Relaxed structures from a DFT study of an O vacancy holding one H in amorphous In-Ga-Zn oxide (In:Ga:Zn = 2:3:1)

They can include metastable forms and reference structures, such as a clean host or a free molecule. Learned potentials proposed many of the starting structures, and made any amorphous part.

A periodic cell (Ga36HIn24O101Zn12, charge +1), relaxed in r2SCAN:
174
Lattice="13.1329 0 0 0 13.1329 0 0 0 13.1329" pbc="T T T"
O 9.603 3.782 0.276
Ga 5.045 9.289 0.325
Ga 10.049 1.945 0.433
O 3.763 1.969 0.383
In 7.466 3.646 0.496
In 7.504 7.141 0.518
O 12.498 9.155 0.507
Ga 3.918 12.288 0.548
O 0.408 0.038 0.612
O 10.197 11.563 0.607
Ga 7.029 0.132 0.785
O 11.763 5.42 0.883
O 3.636 5.146 0.958
O 8.261 1.533 1.099
O 0.577 3.323 1.099
Zn 2.704 6.823 1.146
In 8.332 10.209 1.095
Ga 12.901 1.632 1.234
In 12.603 7.296 1.157
O 6.565 8.854 1.348
O 4.75 10.868 1.328
O 1.963 10.68 1.4
O 9.237 6.723 1.648
O 3.812 8.384 1.646
O 11.123 1.013 1.737
Ga 10.025 4.994 1.714
O 5.816 3.204 1.84
O 7.374 11.81 1.823
Ga 4.408 1.627 2.073
O 6.15 6.311 2.108
Ga 10.992 12.272 2.147
O 3.394 13.114 2.116
O 1.019 6.32 2.217
In 1.293 12.425 2.421
O 5.998 0.692 2.459
O 8.322 4.257 2.501
Zn 13.036 4.577 2.497
Ga 2.928 9.727 2.613
In 4.607 4.715 2.789
O 9.385 9.839 2.811
O 12.482 11.339 2.77
Zn 5.383 7.953 2.864
O 0.695 1.244 2.974
Zn 9.875 8.018 3.071
In 5.594 11.765 3.136
In 7.281 2.319 3.186
O 11.873 8.064 3.22
O 3.583 2.723 3.34
O 11.122 4.851 3.277
O 1.457 8.895 3.51
In 7.585 5.898 3.645
O 9.794 12.434 3.583
Ga 12.814 9.714 3.749
Ga 1.805 2.392 3.823
O 3.41 6.324 3.824
Ga 1.71 7.055 3.795
O 4.093 10.328 3.868
O 0.997 3.986 4.014
Ga 8.825 10.9 4.204
O 8.934 2.142 4.32
O 5.838 4.962 4.434
Zn 11.889 6.558 4.482
O 8.777 7.367 4.497
O 6.971 10.722 4.46
O 1.847 11.977 4.474
Ga 10.108 0.811 4.592
O 5.703 7.935 4.756
O 11.491 2.086 4.908
In 10.227 3.808 4.921
O 4.733 12.682 4.904
O 6.164 2.432 5.009
O 0.615 6.489 5.129
Ga 3.472 11.394 5.345
O 8.35 4.752 5.447
O 12.651 10.139 5.488
In 4.491 1.45 5.551
O 2.308 1.68 5.573
In 4.617 6.257 5.598
Ga 5.987 9.56 5.558
Ga 1.074 4.792 5.662
Ga 1.427 0.017 5.813
O 9.674 10.538 5.782
O 11.091 5.618 5.916
Ga 6.769 3.889 6.004
Zn 9.278 6.383 6.107
O 10.354 0.148 6.305
O 4.39 10.127 6.422
In 11.504 11.538 6.364
O 2.718 4.524 6.498
O 12.988 0.277 6.64
Ga 11.491 1.701 6.735
Zn 8.871 9.146 6.665
O 0.132 3.651 6.84
O 5.748 5.116 6.966
O 2.584 12.24 6.997
O 3.504 7.204 7.058
O 6.996 9.315 7.097
O 10.422 3.353 7.154
Zn 1.88 2.804 7.312
O 7.475 2.679 7.408
O 9.45 7.623 7.513
O 4.678 1.391 7.649
Ga 3.646 8.936 7.57
In 11.944 4.958 7.775
O 0.549 6.291 7.983
O 1.887 9.272 8.016
Zn 1.404 11.097 8.16
Ga 8.961 3.367 8.278
In 2.64 5.703 8.294
O 12.563 11.479 8.351
O 11.567 1.396 8.525
Ga 6.22 1.918 8.569
Ga 12.979 0.218 8.689
O 1.404 1.433 8.726
O 8.334 5.05 8.681
Ga 0.792 7.968 8.689
Ga 6.626 8.952 8.85
In 3.401 0.29 8.938
In 6.277 5.495 8.906
Ga 9.056 6.716 9.049
O 4.776 8.914 9.055
O 10.852 5.892 9.217
O 2.474 3.785 9.251
O 5.839 3.514 9.434
O 7.211 7.308 9.418
O 12.5 8.659 9.598
O 7.009 0.639 9.675
H 9.35 2.667 9.681
O 4.337 5.826 9.702
O 4.645 11.871 9.74
O 1.992 12.052 9.794
O 1.986 7.106 9.981
O 7.573 10.119 9.98
Ga 1.141 2.785 10.122
Ga 4.146 3.657 10.092
Zn 12.185 10.612 10.066
O 12.569 3.559 10.238
Ga 11.484 7.261 10.257
O 4.136 1.713 10.423
O 9.742 7.836 10.435
O 12.509 0.203 10.532
In 11.283 1.901 10.539
In 3.94 7.855 10.643
Ga 3.389 11.031 10.815
In 6.327 11.635 10.867
Ga 8.981 9.397 10.974
O 10.357 10.675 11.063
Ga 7.821 1.172 11.194
O 2.597 9.43 11.163
Ga 1.123 6.547 11.503
O 12.412 6.483 11.608
O 9.637 1.154 11.699
O 1.533 1.985 11.694
O 0.001 10.985 11.737
O 5.113 10.129 11.805
In 1.003 12.996 11.759
O 4.27 4 11.887
O 1.35 4.798 11.921
Zn 9.744 12.304 11.94
Ga 4.916 1.752 12.084
O 6.722 2.335 12.085
O 7.782 12.544 12.096
O 2.832 12.069 12.267
In 12.446 4.303 12.361
O 4.784 7.344 12.45
O 11.746 2.328 12.699
O 6.812 5.41 12.676
Ga 4.952 5.504 12.729
O 8.493 8.891 12.669
O 5.42 0.037 12.84
In 1.278 9.711 12.795
Zn 11.546 10.514 12.816
O 1.498 7.576 12.97
In 2.411 3.45 13.081

A periodic cell (Ga36HIn24O101Zn12, charge +1), relaxed in HSE06:
174
Lattice="13.1329 0 0 0 13.1329 0 0 0 13.1329" pbc="T T T"
O 9.607 3.775 0.285
Ga 5.044 9.299 0.324
Ga 10.053 1.942 0.435
O 3.799 2.008 0.379
In 7.477 3.648 0.505
In 7.521 7.141 0.528
O 12.49 9.111 0.453
Ga 3.936 12.297 0.542
O 0.418 0.036 0.607
O 10.199 11.551 0.618
Ga 7.03 0.14 0.792
O 11.789 5.419 0.883
O 3.657 5.155 0.966
O 8.262 1.531 1.09
O 0.592 3.304 1.099
Zn 2.708 6.826 1.137
In 8.328 10.21 1.108
Ga 12.905 1.621 1.232
In 12.612 7.291 1.178
O 6.567 8.853 1.327
O 4.741 10.873 1.337
O 1.945 10.661 1.394
O 9.271 6.723 1.596
O 3.82 8.389 1.645
O 11.126 0.999 1.728
Ga 10.04 4.994 1.705
O 7.359 11.806 1.809
O 5.844 3.213 1.857
Ga 4.408 1.627 2.068
O 6.17 6.322 2.114
O 3.383 13.129 2.091
O 1.028 6.331 2.227
Ga 10.991 12.27 2.155
In 1.296 12.419 2.406
O 5.994 0.692 2.47
O 8.342 4.253 2.497
Zn 13.058 4.567 2.488
Ga 2.929 9.729 2.605
In 4.604 4.711 2.792
O 9.356 9.835 2.826
O 12.482 11.326 2.75
Zn 5.404 7.961 2.859
O 0.703 1.232 2.97
Zn 9.873 8.014 3.039
In 5.597 11.763 3.137
In 7.261 2.317 3.198
O 11.874 8.07 3.213
O 3.566 2.751 3.283
O 11.125 4.84 3.271
O 1.463 8.896 3.519
In 7.583 5.859 3.631
O 9.805 12.426 3.601
Ga 12.82 9.719 3.749
Ga 1.819 2.38 3.807
O 3.414 6.324 3.842
Ga 1.72 7.059 3.806
O 4.087 10.34 3.857
O 0.995 3.962 4.016
Ga 8.83 10.897 4.226
O 8.908 2.129 4.321
O 5.831 4.974 4.426
O 8.774 7.321 4.436
Zn 11.899 6.539 4.46
O 6.973 10.743 4.475
O 1.843 11.985 4.46
Ga 10.083 0.807 4.614
O 5.705 7.97 4.76
O 11.451 2.088 4.919
In 10.209 3.806 4.912
O 4.731 12.669 4.903
O 6.122 2.448 5.012
O 0.616 6.467 5.118
Ga 3.458 11.389 5.335
O 8.343 4.738 5.443
O 12.633 10.162 5.476
In 4.509 1.407 5.598
O 2.335 1.669 5.555
In 4.649 6.298 5.586
Ga 5.983 9.587 5.574
Ga 1.077 4.773 5.652
Ga 1.43 0.02 5.804
O 9.673 10.552 5.81
O 11.067 5.622 5.894
Ga 6.76 3.893 6.005
Zn 9.266 6.408 6.069
O 10.359 0.145 6.317
O 4.364 10.111 6.412
In 11.508 11.548 6.376
O 2.691 4.496 6.524
O 12.996 0.296 6.638
Ga 11.475 1.711 6.746
O 0.109 3.66 6.833
Zn 8.855 9.21 6.752
O 5.766 5.151 6.948
O 3.503 7.192 7.049
O 2.579 12.235 6.978
O 6.973 9.365 7.127
O 10.412 3.359 7.156
Zn 1.854 2.796 7.31
O 7.462 2.691 7.409
O 9.397 7.624 7.5
Ga 3.634 8.921 7.568
O 4.69 1.357 7.673
In 11.931 4.989 7.728
O 0.547 6.296 7.978
O 1.88 9.261 8.023
Zn 1.425 11.099 8.163
Ga 8.954 3.372 8.279
In 2.626 5.696 8.281
O 12.575 11.492 8.35
O 11.565 1.397 8.534
Ga 6.224 1.923 8.58
Ga 12.986 0.231 8.68
O 1.417 1.432 8.729
O 8.32 5.04 8.722
Ga 0.783 7.964 8.694
In 6.263 5.495 8.893
Ga 6.6 8.949 8.867
In 3.417 0.288 8.973
Ga 9.039 6.713 9.037
O 4.752 8.904 9.063
O 10.849 5.907 9.171
O 2.46 3.797 9.276
O 5.809 3.526 9.409
O 7.19 7.302 9.399
O 12.486 8.648 9.595
O 7.027 0.66 9.678
H 9.328 2.647 9.681
O 4.322 5.833 9.671
O 4.667 11.878 9.759
O 2.027 12.043 9.794
O 1.965 7.098 9.989
O 7.57 10.101 9.995
Ga 1.147 2.772 10.135
Ga 4.134 3.669 10.096
Zn 12.184 10.608 10.064
Ga 11.47 7.246 10.247
O 12.578 3.529 10.28
O 4.15 1.724 10.431
O 9.73 7.824 10.426
O 12.55 0.218 10.525
In 11.302 1.885 10.553
In 3.91 7.83 10.632
Ga 3.42 11.025 10.838
In 6.35 11.634 10.86
Ga 8.985 9.384 10.985
O 10.352 10.669 11.065
Ga 7.837 1.186 11.196
O 2.622 9.429 11.191
Ga 1.104 6.532 11.507
O 12.401 6.445 11.575
O 9.651 1.148 11.696
O 1.56 1.973 11.699
O 0.007 10.982 11.737
O 5.125 10.173 11.826
In 1.019 12.988 11.764
O 4.268 4.031 11.88
O 1.346 4.796 11.955
Zn 9.729 12.292 11.954
Ga 4.937 1.765 12.084
O 6.738 2.352 12.081
O 7.776 12.558 12.085
O 2.849 12.082 12.267
In 12.456 4.289 12.371
O 4.773 7.346 12.427
O 11.748 2.328 12.713
O 6.818 5.418 12.705
Ga 4.961 5.516 12.736
O 8.502 8.902 12.683
In 1.27 9.695 12.787
Zn 11.547 10.506 12.819
O 5.43 0.062 12.859
O 1.491 7.565 12.964
In 2.42 3.446 13.079

A periodic cell (Ga36In24O102Zn12), relaxed in r2SCAN:
174
Lattice="13.1329 0 0 0 13.1329 0 0 0 13.1329" pbc="T T T"
O 3.853 1.961 0.305
O 9.606 3.743 0.296
Ga 5.033 9.337 0.313
Ga 10.027 1.886 0.436
O 12.506 9.124 0.448
In 7.476 3.674 0.527
In 7.536 7.176 0.517
Ga 3.977 12.354 0.504
O 0.406 0.019 0.582
O 10.268 11.56 0.624
Ga 7.11 0.039 0.822
O 3.648 5.148 0.945
O 11.783 5.385 0.878
In 8.28 10.329 0.978
O 0.606 3.29 1.066
Zn 2.724 6.832 1.114
In 12.589 7.281 1.142
O 8.245 1.509 1.159
Ga 12.897 1.615 1.199
O 6.558 8.89 1.311
O 4.844 10.955 1.286
O 1.979 10.65 1.37
O 9.255 6.687 1.639
O 3.824 8.409 1.631
O 11.138 1.013 1.745
Ga 10.037 4.964 1.713
O 5.822 3.22 1.846
Ga 4.412 1.655 2.035
O 3.371 0.019 2.055
O 6.166 6.34 2.11
O 7.473 11.853 2.08
Ga 11.04 12.266 2.145
O 1.025 6.313 2.184
O 5.958 0.685 2.437
In 1.315 12.411 2.378
O 8.336 4.233 2.526
Zn 13.048 4.557 2.454
Ga 2.887 9.696 2.619
O 9.316 9.822 2.72
In 4.601 4.726 2.777
Zn 5.429 8.004 2.844
O 12.523 11.311 2.755
O 0.687 1.218 2.953
Zn 9.844 8.038 3.026
In 7.277 2.269 3.166
O 11.856 8.055 3.198
In 5.596 11.764 3.159
O 3.547 2.754 3.267
O 11.126 4.833 3.277
O 1.438 8.868 3.518
In 7.589 5.883 3.637
O 9.871 12.411 3.595
Ga 12.799 9.698 3.746
Ga 1.796 2.376 3.786
O 3.388 6.312 3.818
Ga 1.684 7.022 3.781
O 4.07 10.326 3.835
O 0.964 3.958 3.994
Ga 8.775 10.906 4.097
O 8.897 2.112 4.356
O 5.83 4.967 4.422
O 1.843 11.961 4.443
Zn 11.841 6.533 4.453
O 8.792 7.343 4.479
O 6.943 10.704 4.5
Ga 10.101 0.798 4.592
O 5.694 7.937 4.75
O 11.469 2.085 4.896
In 10.194 3.797 4.913
O 4.717 12.658 4.914
O 6.12 2.425 4.979
O 0.573 6.459 5.101
Ga 3.448 11.369 5.332
O 2.308 1.661 5.539
O 8.319 4.738 5.454
O 12.634 10.124 5.485
In 4.481 1.419 5.566
Ga 1.021 4.761 5.643
In 4.606 6.265 5.575
Ga 5.979 9.548 5.585
O 9.645 10.54 5.692
Ga 1.416 13.128 5.787
O 11.065 5.603 5.913
Ga 6.731 3.869 5.989
Zn 9.258 6.38 6.115
O 10.339 0.147 6.313
In 11.469 11.53 6.329
O 4.356 10.095 6.405
O 2.663 4.492 6.482
O 12.978 0.262 6.607
Zn 8.844 9.182 6.624
Ga 11.487 1.702 6.721
O 0.09 3.62 6.827
O 5.671 5.069 6.95
O 3.476 7.186 7.04
O 2.567 12.215 6.974
O 10.394 3.345 7.147
O 6.978 9.319 7.124
Zn 1.851 2.778 7.29
O 7.427 2.649 7.406
O 9.447 7.67 7.482
Ga 3.613 8.916 7.565
O 4.676 1.358 7.657
In 11.912 4.934 7.78
O 0.519 6.273 7.965
O 1.851 9.255 7.993
Ga 8.911 3.411 8.225
Zn 1.396 11.091 8.169
In 2.608 5.679 8.266
O 12.55 11.477 8.339
O 11.586 1.417 8.501
O 8.304 5.125 8.51
Ga 6.19 1.891 8.603
Ga 12.96 0.217 8.675
O 1.412 1.412 8.703
Ga 0.763 7.951 8.677
In 6.259 5.521 8.859
Ga 6.6 8.998 8.888
In 3.407 0.279 8.965
Ga 9.033 6.759 9.009
O 4.742 8.909 9.048
O 2.47 3.769 9.243
O 10.817 5.902 9.197
O 5.869 3.531 9.438
O 7.184 7.328 9.41
O 12.482 8.645 9.596
O 4.317 5.816 9.658
O 7.004 0.679 9.823
O 4.703 11.903 9.765
O 2.021 12.031 9.789
O 9.265 2.726 9.902
O 1.961 7.084 9.961
O 7.548 10.149 10.01
Zn 12.151 10.605 10.049
Ga 1.122 2.76 10.101
Ga 4.154 3.687 10.072
O 12.567 3.541 10.222
Ga 11.455 7.253 10.258
O 4.2 1.736 10.395
O 9.72 7.849 10.407
O 12.509 0.236 10.515
In 11.192 1.904 10.521
In 3.907 7.84 10.63
Ga 3.465 11.011 10.831
Ga 8.057 1.75 10.889
Ga 8.954 9.402 10.988
In 6.379 11.765 10.961
O 2.584 9.434 11.118
O 10.353 10.659 11.053
Ga 1.108 6.521 11.489
O 12.396 6.458 11.593
O 1.567 1.961 11.661
O 0.008 10.98 11.705
In 1.009 12.975 11.726
O 9.557 1.022 11.832
O 5.085 10.15 11.788
O 4.28 4.036 11.862
O 1.35 4.78 11.918
Ga 5.052 1.771 12.028
Zn 9.662 12.252 11.957
O 6.811 2.443 12.058
O 2.869 12.088 12.25
In 12.447 4.265 12.337
O 4.755 7.342 12.429
O 7.804 11.934 12.499
O 11.726 2.307 12.678
O 6.827 5.44 12.694
Ga 4.97 5.519 12.723
O 8.548 8.845 12.687
O 5.536 0.052 12.77
In 1.283 9.695 12.757
Zn 11.56 10.52 12.802
O 1.514 7.563 12.937
In 2.447 3.418 13.037

A periodic cell (Ga36HIn24O101Zn12, net moment 1 μB), relaxed in r2SCAN:
174
Lattice="13.1329 0 0 0 13.1329 0 0 0 13.1329" pbc="T T T"
O 9.57 3.732 0.215
O 3.797 1.948 0.327
Ga 9.967 1.886 0.375
In 7.42 3.604 0.441
Ga 5.023 9.248 0.376
In 7.513 7.134 0.485
O 12.531 9.102 0.511
O 10.312 11.54 0.629
Ga 3.89 12.212 0.615
O 0.489 0.056 0.653
O 11.759 5.337 0.839
Ga 12.804 1.65 0.859
Ga 7.078 13.118 0.917
O 3.632 5.134 0.968
In 8.293 10.283 1.041
O 8.216 1.485 1.095
Zn 2.72 6.812 1.177
In 12.609 7.233 1.171
O 6.588 8.86 1.338
O 0.752 3.022 1.426
O 2.072 10.695 1.389
O 4.875 10.885 1.354
O 11.15 1.005 1.614
Ga 10.014 4.918 1.695
O 9.211 6.648 1.68
O 3.814 8.386 1.689
O 5.805 3.195 1.808
Ga 4.398 1.63 2.041
O 3.35 0.005 2.111
O 6.157 6.338 2.074
Ga 11.067 12.26 2.141
O 1.005 6.231 2.216
O 7.502 11.822 2.172
O 8.304 4.201 2.444
O 5.957 0.672 2.47
Zn 13.02 4.467 2.498
In 1.312 12.41 2.473
Ga 2.914 9.707 2.689
O 9.389 9.834 2.745
In 4.617 4.71 2.782
O 12.545 11.295 2.755
Zn 5.445 7.993 2.877
Zn 9.89 8.037 3.024
In 7.267 2.297 3.153
O 3.523 2.784 3.209
O 11.881 8.009 3.204
In 5.626 11.726 3.224
O 11.112 4.797 3.258
In 7.654 5.936 3.542
O 1.434 8.829 3.473
O 9.92 12.408 3.6
O 0.852 0.901 3.733
O 3.393 6.309 3.821
Ga 1.678 6.985 3.793
Ga 12.823 9.675 3.755
Ga 1.827 2.423 3.851
O 4.131 10.277 3.9
O 0.954 3.973 4.086
Ga 8.821 10.895 4.135
O 8.895 2.097 4.324
O 5.861 5.072 4.387
Zn 11.871 6.495 4.475
O 8.805 7.418 4.475
O 1.851 11.714 4.502
Ga 10.092 0.791 4.611
O 6.996 10.71 4.561
O 5.716 7.974 4.769
O 11.46 2.088 4.892
O 6.057 2.543 4.9
O 4.728 12.645 4.923
In 10.196 3.776 4.951
O 0.589 6.477 5.148
O 8.374 4.82 5.311
Ga 3.462 11.362 5.4
Ga 1.371 0.098 5.499
O 12.602 10.053 5.493
In 4.544 1.408 5.574
O 2.45 1.734 5.648
In 4.603 6.346 5.58
Ga 6.009 9.565 5.63
Ga 1.031 4.787 5.736
O 9.674 10.514 5.736
Ga 6.733 4.046 5.853
O 11.105 5.548 5.934
Zn 9.316 6.395 6.054
O 10.371 0.129 6.311
In 11.511 11.521 6.333
O 4.403 10.124 6.477
O 13.044 0.263 6.589
O 2.677 4.522 6.563
Zn 8.887 9.115 6.635
Ga 11.549 1.676 6.702
O 0.1 3.576 6.864
O 5.797 5.279 6.914
O 2.581 12.309 6.946
O 3.447 7.219 7.052
O 7.462 2.918 7.159
O 10.364 3.29 7.217
O 7.025 9.317 7.154
Zn 1.883 2.756 7.308
O 9.392 7.563 7.516
O 4.856 1.256 7.648
Ga 3.642 8.929 7.61
In 11.913 4.847 7.846
O 0.533 6.25 7.998
O 1.879 9.275 8.033
Zn 1.431 11.127 8.053
Ga 6.303 2.133 8.343
In 2.65 5.697 8.339
O 12.594 11.48 8.341
Ga 8.893 3.258 8.371
O 11.615 1.343 8.475
Ga 13.041 0.206 8.647
O 1.457 1.405 8.747
Ga 0.79 7.946 8.672
In 3.475 0.202 8.865
O 8.278 4.947 8.898
In 6.224 5.542 8.898
Ga 6.629 8.974 8.902
Ga 9.014 6.649 9.064
O 4.771 8.966 9.088
O 10.837 5.876 9.227
O 7.882 1.681 9.254
O 5.663 3.57 9.28
O 2.449 3.78 9.317
O 7.202 7.311 9.438
O 12.485 8.684 9.532
O 4.329 5.98 9.688
O 4.768 11.907 9.849
O 2.064 12.006 9.762
H 9.86 3.075 9.898
O 1.938 7.096 10.02
Ga 1.118 2.725 10.126
Ga 4.089 3.502 10.137
O 12.588 3.574 10.131
O 7.564 10.095 10.073
Zn 12.207 10.624 10.059
Ga 11.466 7.306 10.18
O 4.154 1.615 10.438
In 11.203 1.895 10.435
O 9.725 7.82 10.405
O 12.564 0.268 10.52
In 3.928 7.881 10.669
Ga 3.436 11.02 10.813
Ga 7.792 1.203 10.996
Ga 8.986 9.36 11.02
O 10.38 10.631 11.078
In 6.367 11.566 11.144
O 2.575 9.443 11.161
Ga 1.117 6.521 11.545
O 12.383 6.543 11.563
O 9.558 1.024 11.741
O 1.487 1.982 11.74
O 0.026 10.983 11.748
In 1.046 12.954 11.734
O 4.137 4.085 11.849
O 5.057 10.054 11.848
O 6.684 2.299 11.998
Zn 9.677 12.223 12.001
Ga 4.947 1.564 12.089
In 12.232 4.428 12.121
O 1.192 4.791 12.108
O 2.89 12.095 12.257
O 4.76 7.348 12.488
O 11.725 2.399 12.605
O 7.839 11.862 12.635
O 6.782 5.391 12.654
Ga 4.921 5.507 12.711
O 8.581 8.805 12.721
In 1.299 9.692 12.819
Zn 11.558 10.442 12.807
O 5.488 13.064 12.893
O 1.518 7.558 12.997
In 2.385 3.428 13.128

A periodic cell (Ga36HIn24O101Zn12, net moment 1 μB), relaxed in HSE06:
174
Lattice="13.1329 0 0 0 13.1329 0 0 0 13.1329" pbc="T T T"
O 9.566 3.722 0.231
O 3.83 1.981 0.325
Ga 9.963 1.881 0.377
Ga 5.013 9.256 0.375
In 7.427 3.613 0.455
In 7.525 7.139 0.498
O 12.524 9.068 0.468
O 10.312 11.53 0.636
Ga 3.905 12.232 0.605
O 0.49 0.061 0.654
O 11.771 5.349 0.832
Ga 12.797 1.647 0.852
Ga 7.074 13.124 0.917
O 3.651 5.142 0.975
In 8.282 10.287 1.044
O 8.212 1.482 1.095
Zn 2.72 6.814 1.164
In 12.615 7.232 1.189
O 6.582 8.864 1.317
O 0.738 3.032 1.385
O 2.037 10.679 1.395
O 4.845 10.887 1.365
O 11.148 0.994 1.605
O 9.233 6.645 1.64
Ga 10.027 4.92 1.685
O 3.815 8.39 1.689
O 5.826 3.207 1.825
Ga 4.399 1.634 2.04
O 3.337 0.022 2.086
O 6.178 6.352 2.086
Ga 11.059 12.258 2.146
O 1.01 6.245 2.226
O 7.474 11.818 2.156
O 8.32 4.198 2.448
O 5.95 0.677 2.476
Zn 13.043 4.458 2.495
In 1.312 12.414 2.467
Ga 2.916 9.713 2.681
In 4.617 4.711 2.785
O 9.355 9.832 2.752
O 12.542 11.297 2.751
Zn 5.458 8.002 2.874
Zn 9.886 8.036 2.995
In 7.253 2.294 3.162
O 3.52 2.803 3.178
O 11.12 4.785 3.25
O 11.882 8.019 3.197
In 5.627 11.723 3.223
In 7.655 5.902 3.534
O 1.442 8.833 3.488
O 9.912 12.404 3.607
O 0.881 0.901 3.735
O 3.397 6.309 3.839
Ga 1.689 6.993 3.802
Ga 12.833 9.682 3.756
Ga 1.861 2.414 3.875
O 4.13 10.285 3.893
O 0.969 3.953 4.086
Ga 8.828 10.886 4.157
O 8.875 2.085 4.323
O 5.856 5.074 4.381
O 8.807 7.373 4.423
Zn 11.878 6.479 4.452
O 1.856 11.72 4.492
Ga 10.069 0.785 4.624
O 7 10.727 4.573
O 5.722 8 4.773
O 11.426 2.085 4.902
O 6.032 2.544 4.904
In 10.181 3.773 4.938
O 4.732 12.633 4.92
O 0.589 6.457 5.135
O 8.367 4.802 5.311
Ga 3.458 11.358 5.393
Ga 1.38 0.095 5.5
O 12.591 10.075 5.484
In 4.572 1.371 5.612
O 2.483 1.722 5.649
In 4.631 6.375 5.57
Ga 6.009 9.586 5.641
Ga 1.037 4.776 5.726
O 9.68 10.521 5.758
Ga 6.724 4.042 5.852
O 11.084 5.547 5.911
Zn 9.305 6.41 6.026
O 10.374 0.12 6.315
In 11.52 11.528 6.345
O 4.385 10.109 6.468
O 13.049 0.27 6.587
O 2.657 4.503 6.581
Ga 11.532 1.675 6.709
Zn 8.877 9.167 6.709
O 0.086 3.589 6.857
O 5.806 5.294 6.898
O 2.585 12.306 6.937
O 3.454 7.207 7.043
O 7.444 2.916 7.163
O 10.356 3.29 7.219
O 7.008 9.362 7.178
Zn 1.868 2.751 7.307
O 9.353 7.562 7.502
Ga 3.634 8.914 7.607
O 4.877 1.222 7.671
In 11.899 4.874 7.796
O 0.534 6.256 7.992
O 1.876 9.264 8.033
Zn 1.448 11.125 8.06
In 2.638 5.691 8.329
O 12.606 11.491 8.345
Ga 6.301 2.136 8.36
Ga 8.883 3.263 8.363
O 11.617 1.341 8.477
Ga 13.048 0.216 8.645
O 1.47 1.404 8.746
Ga 0.785 7.943 8.674
In 3.491 0.196 8.89
O 8.268 4.942 8.906
In 6.213 5.54 8.879
Ga 6.61 8.971 8.915
Ga 9.002 6.645 9.05
O 4.754 8.956 9.093
O 10.833 5.887 9.177
O 7.88 1.701 9.264
O 5.641 3.581 9.26
O 2.442 3.787 9.334
O 7.187 7.303 9.413
O 12.475 8.667 9.53
O 4.317 5.984 9.658
O 2.091 12.002 9.762
H 9.862 3.066 9.923
O 4.781 11.91 9.869
O 1.927 7.093 10.022
Ga 1.127 2.711 10.134
Ga 4.082 3.516 10.141
O 7.561 10.075 10.086
Zn 12.205 10.611 10.057
O 12.604 3.553 10.172
Ga 11.456 7.284 10.17
O 4.173 1.628 10.441
In 11.215 1.905 10.434
O 9.717 7.803 10.398
O 12.595 0.296 10.517
In 3.902 7.863 10.657
Ga 3.451 11.018 10.834
Ga 7.814 1.228 11.005
Ga 8.989 9.343 11.028
O 10.374 10.62 11.078
In 6.381 11.559 11.141
O 2.59 9.442 11.185
Ga 1.105 6.516 11.545
O 12.38 6.502 11.527
O 9.566 1.017 11.745
O 1.514 1.972 11.743
O 0.028 10.984 11.747
In 1.049 12.951 11.744
O 4.139 4.109 11.845
O 5.059 10.084 11.864
O 6.7 2.314 12.005
Zn 9.665 12.211 12.008
Ga 4.966 1.578 12.088
In 12.266 4.41 12.144
O 1.208 4.798 12.13
O 2.888 12.099 12.263
O 4.739 7.349 12.468
O 11.717 2.401 12.611
O 7.83 11.858 12.636
O 6.784 5.402 12.686
Ga 4.927 5.518 12.718
O 8.58 8.809 12.731
In 1.289 9.685 12.817
Zn 11.556 10.436 12.807
O 5.492 13.08 12.901
O 1.509 7.554 12.991
In 2.395 3.424 13.121
